Relaxed crystal structures

V6Sn2C (P-3m1), relaxed in PBEsol:
{"group": "P-3m1", "cell": {"a": 5.669, "c": 4.469}, "sites": [["V", "6i", 0.8406, 0.1594, 0.2731], ["Sn", "2d", "1/3", "2/3", 0.2257], ["C", "1a", 0, 0, 0]]}

V6CSb2Te2 (R-3m), relaxed in PBEsol:
{"group": "R-3m", "cell": {"a": 5.603, "c": 20.056}, "sites": [["V", "18h", 0.4989, 0.5011, 0.111], ["Te", "6c", 0, 0, 0.1111], ["Sb", "6c", 0, 0, 0.3333], ["C", "3b", 0, 0, 0.5]]}

V3Zn3C (Fd-3m), relaxed in PBEsol:
{"group": "Fd-3m", "origin": 2, "cell": {"a": 11.029}, "sites": [["V", "48f", 0.3014, 0.125, 0.125], ["Zn", "32e", 0.2892, 0.2892, 0.2892], ["Zn", "16d", 0.5, 0.5, 0.5], ["C", "16c", 0, 0, 0]]}

Zr3V3C (Fd-3m), relaxed in PBEsol:
{"group": "Fd-3m", "origin": 2, "cell": {"a": 12.091}, "sites": [["Zr", "48f", 0.3161, 0.125, 0.125], ["V", "32e", 0.2988, 0.2988, 0.2988], ["V", "16d", 0.5, 0.5, 0.5], ["C", "16c", 0, 0, 0]]}
